Relaxed surfaces of ZnV4S8 (F-43m)

Miller indices refer to the conventional cell with roughly a = 9.7 Å. A slab's termination, or an adsorbate's site, needn't be the most stable one. Unless it was free, the lattice is the bulk crystal's, which may come from another functional.

A (100) slab (24 S, 12 V and 3 Zn atoms, net moment 18 μB), relaxed in r2SCAN:
39
Lattice="6.9041 0 0 0 6.9041 0 0 0 26.9763" pbc="T T F"
S 1.961 0 7.155
S 4.943 0 7.155
S 1.814 3.452 7.369
S 5.09 3.452 7.369
V 3.452 1.797 7.726
V 3.452 5.107 7.726
Zn 0 0 8.425
V 1.859 3.452 9.724
V 5.045 3.452 9.724
S 3.452 1.716 9.924
S 0 1.838 9.898
S 0 5.066 9.898
S 3.452 5.188 9.924
S 1.565 3.452 12.174
S 5.339 3.452 12.174
S 1.737 0 12.265
S 5.167 0 12.265
V 0 1.528 12.397
V 0 5.376 12.397
Zn 3.452 3.452 13.488
V 1.528 0 14.579
V 5.376 0 14.579
S 0 1.737 14.712
S 0 5.167 14.712
S 3.452 1.565 14.803
S 3.452 5.339 14.803
S 1.838 0 17.078
S 5.066 0 17.078
S 1.716 3.452 17.052
S 5.188 3.452 17.052
V 3.452 1.859 17.252
V 3.452 5.045 17.252
Zn 0 0 18.552
V 1.797 3.452 19.251
V 5.107 3.452 19.251
S 3.452 1.814 19.607
S 3.452 5.09 19.607
S 0 1.961 19.821
S 0 4.943 19.821

A (210) slab (40 S, 20 V and 5 Zn atoms, net moment 30 μB), relaxed in r2SCAN:
65
Lattice="9.7638 0 0 -4.8819 10.9163 0 0 0 26.8517" pbc="T T F"
S 1.763 8.33 7.157
S 5.919 8.416 7.442
V 3.715 8.556 7.99
S -1.323 10.666 8.337
S 3.765 10.629 8.707
V -3.622 10.369 8.85
Zn 0.062 8.805 8.878
S 1.406 1.736 9.324
S 6.025 1.612 9.619
S -1.385 7.08 9.571
S 3.739 7.174 9.694
V 6.109 7.506 9.673
V 3.705 1.519 9.92
S 3.716 3.749 10.609
S -1.495 3.965 10.596
V 3.774 9.333 10.709
S 1.294 9.303 10.842
V 6.022 3.507 10.924
S -3.612 9.391 10.874
Zn -0.022 2.272 11.103
S 6.16 5.936 11.547
S 1.182 6.012 11.744
V 5.965 0.636 11.766
S 3.617 0.477 11.859
S 8.42 0.493 11.89
V -1.127 6.076 11.864
V 3.732 2.664 12.711
S -1.278 8.161 12.923
S 3.518 8.319 12.905
S 6.067 2.674 12.954
S 1.273 2.809 12.962
V 1.014 7.995 12.963
Zn 4.895 6.55 13.426
S 3.518 4.781 13.946
S -1.278 4.939 13.928
V 1.014 5.104 13.888
S 1.273 10.29 13.89
S -3.697 10.426 13.898
V 3.732 10.435 14.14
S 3.538 1.69 14.962
S 8.499 1.707 14.993
V -1.127 7.023 14.987
V 1.083 1.547 15.085
S 1.182 7.087 15.108
S 6.16 7.164 15.305
Zn -0.022 10.827 15.749
V -3.742 9.592 15.927
S 6.151 3.709 15.977
S 1.294 3.796 16.009
V 3.774 3.767 16.143
S 3.716 9.351 16.243
S -1.495 9.134 16.255
V 8.587 0.664 16.931
S 1.143 0.571 17.232
V 6.109 5.593 17.179
S 3.739 5.926 17.157
S -1.385 6.02 17.281
S 6.288 0.447 17.527
V 6.142 2.731 18.002
Zn 0.062 4.294 17.974
S 3.765 2.47 18.145
S 8.44 2.433 18.515
V 3.715 4.543 18.862
S 5.919 4.683 19.41
S 1.763 4.77 19.695
